Relaxed surfaces of FeSb2 (Pnnm)

Miller indices refer to the conventional cell with roughly a = 5.8 Å, b = 6.5 Å, c = 3.2 Å. A slab's termination, or an adsorbate's site, needn't be the most stable one. Unless it was free, the lattice is the bulk crystal's, which may come from another functional.

A (101) slab (16 Fe and 32 Sb atoms), relaxed in r2SCAN:
48
Lattice="9.3095 0 0 0.1386 9.3239 0 0 0 24.2291" pbc="T T F"
Sb 5.669 4.322 7.055
Sb 1.084 8.984 7.055
Sb 4.308 1.005 7.184
Sb 9.032 5.667 7.184
Fe 3.447 3.343 7.855
Fe 7.981 3.418 7.928
Fe 8.172 8.005 7.855
Fe 3.396 8.08 7.928
Sb 1.111 2.342 8.1
Sb 5.835 7.004 8.1
Sb 6.977 1.064 8.204
Sb 2.391 5.726 8.204
Sb 4.648 3.228 10.115
Sb 9.372 7.89 10.115
Sb 7.946 4.598 10.172
Sb 3.361 9.26 10.172
Fe 6.922 2.243 10.58
Fe 2.236 2.284 10.623
Fe 2.337 6.905 10.58
Fe 6.961 6.946 10.623
Sb 9.21 1.267 11.17
Sb 4.624 5.929 11.17
Sb 1.308 4.657 11.268
Sb 6.032 9.319 11.268
Sb 6.646 3.276 12.961
Sb 2.06 7.938 12.961
Sb 3.33 2.003 13.059
Sb 8.054 6.665 13.059
Fe 0.993 0.986 13.606
Fe 5.618 1.028 13.649
Fe 5.718 5.648 13.606
Fe 1.032 5.69 13.649
Sb 7.891 0.042 14.114
Sb 9.317 3.334 14.057
Sb 3.306 4.704 14.114
Sb 4.732 7.996 14.057
Sb 5.563 2.206 16.025
Sb 0.977 6.868 16.025
Sb 2.119 0.928 16.129
Sb 6.843 5.59 16.129
Fe 9.282 4.514 16.301
Fe 4.697 9.176 16.301
Fe 4.507 4.59 16.374
Fe 9.231 9.252 16.374
Sb 8.232 2.265 17.045
Sb 3.646 6.927 17.045
Sb 2.285 3.61 17.174
Sb 7.009 8.272 17.174

A (001) slab (32 Fe and 64 Sb atoms), relaxed in r2SCAN:
96
Lattice="13.0783 0 0 6.4993 11.411 0 0 0 27.8548" pbc="T T F"
Sb 8.89 4.579 7.193
Sb 15.429 4.579 7.193
Sb 4.174 6.785 7.329
Sb 10.713 6.785 7.329
Fe 6.544 5.683 7.372
Fe 13.083 5.683 7.372
Sb 5.607 3.742 8.702
Sb 12.146 3.742 8.702
Sb 7.421 7.664 8.713
Sb 13.96 7.664 8.713
Sb 12.037 9.783 8.82
Sb 18.576 9.783 8.82
Sb 0.98 1.62 8.857
Sb 7.519 1.62 8.857
Fe 9.823 8.563 8.905
Fe 16.362 8.563 8.905
Fe 3.171 2.913 8.982
Fe 9.71 2.913 8.982
Fe 6.507 5.726 10.374
Fe 13.047 5.726 10.374
Sb 4.16 1.117 10.506
Sb 10.699 1.117 10.506
Sb 8.848 4.651 10.592
Sb 15.387 4.651 10.592
Sb 4.169 6.834 10.574
Sb 10.708 6.834 10.574
Sb 8.866 10.271 10.572
Sb 15.405 10.271 10.572
Fe 13.023 11.398 10.588
Fe 19.562 11.398 10.588
Sb 7.488 1.788 12.199
Sb 14.027 1.788 12.199
Fe 3.254 2.867 12.192
Fe 9.793 2.867 12.192
Sb 5.571 3.969 12.175
Sb 12.11 3.969 12.175
Sb 7.444 7.45 12.227
Sb 13.983 7.45 12.227
Sb 5.53 9.638 12.234
Sb 12.069 9.638 12.234
Fe 9.764 8.557 12.289
Fe 16.303 8.557 12.289
Fe 6.515 0.035 13.903
Fe 13.054 0.035 13.903
Sb 4.149 1.177 13.918
Sb 10.688 1.177 13.918
Sb 8.874 4.544 13.937
Sb 15.413 4.544 13.937
Sb 4.142 6.808 13.94
Sb 10.682 6.808 13.94
Sb 8.84 10.324 13.915
Sb 15.38 10.324 13.915
Fe 6.507 5.686 13.952
Fe 13.047 5.686 13.952
Sb 7.453 7.493 15.621
Sb 13.992 7.493 15.621
Fe 9.758 8.575 15.566
Fe 16.297 8.575 15.566
Sb 5.539 9.682 15.628
Sb 12.078 9.682 15.628
Sb 7.452 1.752 15.68
Sb 13.991 1.752 15.68
Fe 3.23 2.854 15.663
Fe 9.769 2.854 15.663
Sb 5.535 3.933 15.656
Sb 12.074 3.933 15.656
Sb 4.175 1.07 17.263
Sb 10.714 1.07 17.263
Sb 8.863 4.604 17.349
Sb 15.402 4.604 17.349
Fe 6.499 5.734 17.267
Fe 13.038 5.734 17.267
Sb 4.117 6.861 17.283
Sb 10.656 6.861 17.283
Sb 8.814 10.297 17.281
Sb 15.353 10.297 17.281
Fe 13.015 11.406 17.481
Fe 19.554 11.406 17.481
Fe 3.313 2.808 18.872
Fe 9.852 2.808 18.872
Fe 9.699 8.569 18.95
Fe 16.238 8.569 18.95
Sb 5.504 4.1 18.998
Sb 12.043 4.1 18.998
Sb 7.485 7.349 19.035
Sb 14.025 7.349 19.035
Sb 5.562 9.468 19.141
Sb 12.101 9.468 19.141
Sb 7.416 1.979 19.153
Sb 13.955 1.979 19.153
Fe 6.479 0.038 20.483
Fe 13.018 0.038 20.483
Sb 8.809 10.347 20.526
Sb 15.348 10.347 20.526
Sb 4.133 1.142 20.661
Sb 10.672 1.142 20.661
